Relaxed structures: P21 Te2O5(001) on P42/m La2Pd2O5(100)

3 cells of Te2O5(001) on 2 of La2Pd2O5(100), with [100] along [001]; the film is strained by +4.5% and −4.9% in the plane and −0.6% along its normal. The learned potential PET-MAD placed the film on the substrate, for up to three pairs of terminations. DFT then relaxed up to 6 Å on each side of the interface, with the rest of the substrate held and the rest of the film rigid, and the same atoms of each slab alone.

The interface (32 La, 170 O, 32 Pd and 36 Te atoms), relaxed in r2SCAN+rVV10:
270
Lattice="5.6108 0 0 0 13.3557 0 0 0 64" pbc="T T F"
O 4.082 0.408 7.005
O 4.082 7.086 7.005
La 5.45 1.923 7.711
La 5.45 8.601 7.711
O 1.417 3.99 8.23
O 1.417 10.667 8.23
O 4.24 3.913 8.28
O 4.24 10.591 8.28
La 2.979 5.958 8.536
La 2.979 12.636 8.536
Pd 2.761 2.702 8.996
Pd 2.761 9.38 8.996
O 1.38 1.311 9.525
O 1.38 7.989 9.525
Pd 0.048 4.626 9.563
Pd 0.048 11.304 9.563
O 4.141 1.349 9.652
O 4.141 8.027 9.652
O 1.47 5.348 10.833
O 4.185 5.35 10.796
O 1.47 12.026 10.833
O 4.185 12.028 10.796
Pd 5.609 2.057 10.874
Pd 5.609 8.735 10.874
Pd 2.825 3.996 11.487
Pd 2.825 10.674 11.487
La 2.797 0.708 11.782
La 2.797 7.385 11.782
O 1.382 2.719 12.207
O 4.261 2.724 12.226
O 1.382 9.397 12.207
O 4.261 9.402 12.226
La 0 4.918 12.829
La 0 11.596 12.829
O 1.403 0 13.542
O 4.208 0 13.542
O 1.403 6.678 13.542
O 4.208 6.678 13.542
La 0 1.76 14.255
La 0 8.438 14.255
O 1.36 3.973 14.881
O 4.251 3.973 14.881
O 1.36 10.651 14.881
O 4.251 10.651 14.881
La 2.805 5.965 15.302
La 2.805 12.643 15.302
Pd 2.805 2.705 15.606
Pd 2.805 9.383 15.606
O 1.445 1.339 16.247
O 4.165 1.339 16.247
Pd 0 4.614 16.247
O 1.445 8.017 16.247
O 4.165 8.017 16.247
Pd 0 11.291 16.247
Pd 0 2.064 17.515
O 1.445 5.339 17.515
O 4.165 5.339 17.515
Pd 0 8.742 17.515
O 1.445 12.017 17.515
O 4.165 12.017 17.515
Pd 2.805 3.973 18.156
Pd 2.805 10.651 18.156
La 2.805 0.713 18.46
La 2.805 7.391 18.46
O 1.36 2.705 18.881
O 4.251 2.705 18.881
O 1.36 9.383 18.881
O 4.251 9.383 18.881
La 0 4.918 19.507
La 0 11.596 19.507
O 1.403 0 20.22
O 4.208 0 20.22
O 1.403 6.678 20.22
O 4.208 6.678 20.22
La 0 1.76 20.933
La 0 8.438 20.933
O 1.36 3.973 21.558
O 4.251 3.973 21.558
O 1.36 10.651 21.558
O 4.251 10.651 21.558
La 2.805 5.965 21.98
La 2.805 12.643 21.98
Pd 2.805 2.705 22.284
Pd 2.805 9.383 22.284
O 1.445 1.339 22.925
O 4.165 1.339 22.925
Pd 0 4.614 22.925
O 1.445 8.017 22.925
O 4.165 8.017 22.925
Pd 0 11.291 22.925
Pd 0 2.064 24.193
O 1.445 5.339 24.193
O 4.165 5.339 24.193
Pd 0 8.742 24.193
O 1.445 12.017 24.193
O 4.165 12.017 24.193
Pd 2.805 3.973 24.833
Pd 2.805 10.651 24.833
La 2.805 0.713 25.138
La 2.805 7.391 25.138
O 1.36 2.705 25.559
O 4.251 2.705 25.559
O 1.36 9.383 25.559
O 4.251 9.383 25.559
La 0 4.918 26.185
La 0 11.596 26.185
O 1.403 0 26.898
O 4.208 0 26.898
O 1.403 6.678 26.898
O 4.208 6.678 26.898
La 0 1.76 27.611
La 0 8.438 27.611
O 1.352 3.953 28.247
O 4.246 3.954 28.236
O 1.352 10.66 28.222
O 4.242 10.656 28.229
La 2.801 5.945 28.662
La 2.807 12.667 28.655
Pd 2.793 9.379 28.938
Pd 2.808 2.686 28.978
O 4.162 1.32 29.629
Pd 5.599 4.605 29.609
O 1.438 8.008 29.576
O 4.133 8.004 29.588
Pd 5.607 11.337 29.569
O 1.471 1.324 29.658
Pd 5.588 8.754 30.808
O 1.424 12.079 30.84
Pd 5.606 2.035 30.902
O 1.398 5.341 30.887
O 4.163 5.343 30.895
O 4.202 12.09 30.881
Pd 2.817 10.702 31.402
Pd 2.769 3.964 31.48
La 2.73 7.457 31.813
La 2.779 0.702 31.883
O 1.389 9.438 32.103
O 4.206 9.429 32.112
O 4.184 2.643 32.175
O 1.362 2.712 32.264
La 0.046 11.348 32.729
La 5.497 4.826 32.857
O 1.383 6.498 33.586
O 3.986 6.748 33.684
O 1.699 12.718 33.684
O 4.207 12.947 33.935
O 3.62 4.103 34.34
Te 3.006 11.742 34.782
Te 2.708 6.331 35.037
Te 3.158 2.498 35.087
O 1.74 7.848 35.993
O 1.721 3.158 36.178
O 4.43 7.043 36.223
O 1.722 12.172 36.188
O 4.587 2.753 36.322
O 4.497 11.754 36.253
O 3.162 0.807 37.113
O 0.443 5.217 37.147
O 0.37 9.723 37.104
O 3.159 9.724 37.07
O 0.383 0.808 37.187
O 3.236 5.045 37.246
Te 1.765 8.564 37.751
Te 1.74 4.065 37.901
Te 4.592 6.33 37.923
Te 4.564 10.777 37.888
Te 1.733 12.993 37.874
Te 4.587 1.827 38.016
O 3.122 7.441 38.608
O 0.383 7.478 38.576
O 0.352 11.922 38.643
O 3.117 2.93 38.721
O 0.329 3.018 38.689
O 3.158 11.962 38.672
O 1.843 0.623 39.495
O 1.815 5.036 39.522
O 1.846 9.47 39.457
O 4.574 5.502 39.621
O 4.55 9.927 39.575
O 4.604 0.988 39.673
Te 3.144 0.159 40.838
Te 3.144 4.611 40.838
Te 3.144 9.063 40.838
O 2.815 1.838 41.652
O 2.815 6.29 41.652
O 2.815 10.742 41.652
O 1.328 4.09 41.81
O 1.328 8.541 41.81
O 1.328 12.993 41.81
Te 1.073 2.417 42.618
Te 1.073 6.869 42.618
Te 1.073 11.321 42.618
O 5.231 3.333 43.803
O 5.231 7.785 43.803
O 5.231 12.237 43.803
O 2.334 2.914 43.981
O 2.334 7.366 43.981
O 2.334 11.818 43.981
O 1.018 0.909 44.777
O 3.825 0.901 44.798
O 1.018 5.361 44.777
O 3.825 5.353 44.798
O 1.018 9.813 44.777
O 3.825 9.804 44.798
Te 5.203 4.186 45.449
Te 5.203 8.638 45.449
Te 5.203 13.09 45.449
Te 2.438 1.954 45.632
Te 2.438 6.406 45.632
Te 2.438 10.858 45.632
O 1.018 3.134 46.329
O 3.805 3.125 46.28
O 1.018 7.586 46.329
O 3.805 7.577 46.28
O 1.018 12.038 46.329
O 3.805 12.029 46.28
O 5.269 0.707 47.096
O 5.269 5.159 47.096
O 5.269 9.611 47.096
O 2.447 1.041 47.266
O 2.447 5.493 47.266
O 2.447 9.945 47.266
Te 0.983 0.159 48.421
Te 0.983 4.611 48.421
Te 0.983 9.063 48.421
O 0.654 1.838 49.234
O 0.654 6.29 49.234
O 0.654 10.742 49.234
O 4.778 4.09 49.392
O 4.778 8.541 49.392
O 4.778 12.993 49.392
Te 4.523 2.417 50.2
Te 4.523 6.869 50.2
Te 4.523 11.321 50.2
O 3.07 3.333 51.386
O 3.07 7.785 51.386
O 3.07 12.237 51.386
O 0.212 2.915 51.555
O 0.212 7.367 51.555
O 0.212 11.819 51.555
O 1.679 0.878 52.389
O 4.49 0.886 52.375
O 1.679 5.33 52.389
O 4.49 5.338 52.375
O 1.679 9.782 52.389
O 4.49 9.79 52.375
Te 3.067 4.159 53.071
Te 3.067 8.61 53.071
Te 3.067 13.062 53.071
Te 0.296 1.955 53.215
Te 0.296 6.407 53.215
Te 0.296 10.859 53.215
O 1.663 3.103 53.913
O 4.489 3.103 53.941
O 1.663 7.555 53.913
O 4.489 7.555 53.941
O 1.663 12.007 53.913
O 4.489 12.007 53.941
O 3.084 0.668 54.746
O 3.084 5.12 54.746
O 3.084 9.572 54.746
O 0.318 1.067 54.899
O 0.318 5.519 54.899
O 0.318 9.971 54.899
Te 4.483 0.456 56.102
Te 4.483 4.908 56.102
Te 4.483 9.36 56.102
O 4.092 1.97 56.987
O 4.092 6.422 56.987
O 4.092 10.874 56.987

The strained slab of P21 Te2O5(001) alone (90 O and 36 Te atoms), relaxed in r2SCAN+rVV10:
126
Lattice="5.6108 0 0 0 13.3557 0 0 0 36" pbc="T T F"
O 3.573 4.242 6.622
O 3.573 8.694 6.623
O 3.573 13.145 6.623
Te 3.144 2.694 7.404
Te 3.144 7.146 7.404
Te 3.144 11.597 7.404
O 1.712 3.226 8.643
O 1.711 7.678 8.644
O 1.712 12.13 8.644
O 4.537 2.805 8.759
O 4.537 7.256 8.759
O 4.538 11.708 8.759
O 0.331 0.793 9.629
O 3.126 0.81 9.594
O 0.331 5.244 9.628
O 3.126 5.262 9.593
O 0.331 9.696 9.628
O 3.126 9.714 9.594
Te 1.714 4.119 10.311
Te 1.714 8.57 10.312
Te 1.714 13.022 10.312
Te 4.549 1.87 10.432
Te 4.549 6.322 10.432
Te 4.55 10.773 10.433
O 0.341 3.018 11.116
O 3.136 3.051 11.135
O 0.341 7.47 11.116
O 3.137 7.503 11.135
O 0.341 11.922 11.116
O 3.137 11.954 11.134
O 1.802 0.61 11.967
O 1.802 5.061 11.967
O 1.802 9.513 11.967
O 4.534 1.036 12.111
O 4.534 5.488 12.111
O 4.535 9.939 12.112
Te 3.106 0.168 13.319
Te 3.106 4.62 13.319
Te 3.106 9.072 13.319
O 2.777 1.847 14.133
O 2.777 6.299 14.133
O 2.777 10.751 14.133
O 1.29 4.098 14.291
O 1.29 8.55 14.291
O 1.29 13.002 14.291
Te 1.035 2.426 15.099
Te 1.035 6.878 15.099
Te 1.035 11.33 15.099
O 5.193 3.342 16.284
O 5.193 7.794 16.284
O 5.193 12.246 16.284
O 2.296 2.923 16.463
O 2.296 7.375 16.463
O 2.296 11.827 16.463
O 0.98 0.918 17.258
O 3.788 0.91 17.279
O 0.98 5.37 17.258
O 3.788 5.361 17.279
O 0.98 9.822 17.258
O 3.788 9.813 17.279
Te 5.165 4.195 17.93
Te 5.165 8.647 17.93
Te 5.165 13.099 17.93
Te 2.4 1.963 18.113
Te 2.4 6.415 18.113
Te 2.4 10.867 18.113
O 0.98 3.143 18.81
O 3.767 3.134 18.761
O 0.98 7.595 18.81
O 3.767 7.586 18.761
O 0.98 12.047 18.81
O 3.767 12.038 18.761
O 5.231 0.716 19.578
O 5.231 5.168 19.578
O 5.231 9.62 19.578
O 2.409 1.05 19.747
O 2.409 5.502 19.747
O 2.409 9.954 19.747
Te 0.945 0.168 20.902
Te 0.945 4.62 20.902
Te 0.945 9.072 20.902
O 0.616 1.847 21.716
O 0.616 6.299 21.716
O 0.616 10.751 21.716
O 4.74 4.098 21.873
O 4.74 8.55 21.873
O 4.74 13.002 21.873
Te 4.485 2.426 22.681
Te 4.485 6.878 22.681
Te 4.485 11.33 22.681
O 3.032 3.342 23.867
O 3.032 7.794 23.867
O 3.032 12.246 23.867
O 0.174 2.924 24.036
O 0.174 7.375 24.036
O 0.174 11.827 24.036
O 1.641 0.887 24.87
O 4.452 0.895 24.856
O 1.641 5.339 24.87
O 4.452 5.347 24.856
O 1.641 9.791 24.87
O 4.452 9.799 24.856
Te 3.029 4.168 25.552
Te 3.029 8.619 25.552
Te 3.029 13.071 25.552
Te 0.258 1.964 25.697
Te 0.258 6.416 25.697
Te 0.258 10.868 25.697
O 1.625 3.112 26.394
O 4.451 3.112 26.422
O 1.625 7.564 26.394
O 4.451 7.564 26.422
O 1.625 12.016 26.394
O 4.451 12.016 26.422
O 3.046 0.677 27.227
O 3.046 5.129 27.227
O 3.046 9.581 27.227
O 0.28 1.076 27.38
O 0.28 5.528 27.38
O 0.28 9.98 27.38
Te 4.445 0.465 28.583
Te 4.445 4.917 28.583
Te 4.445 9.369 28.583
O 4.054 1.979 29.468
O 4.054 6.431 29.468
O 4.054 10.883 29.468
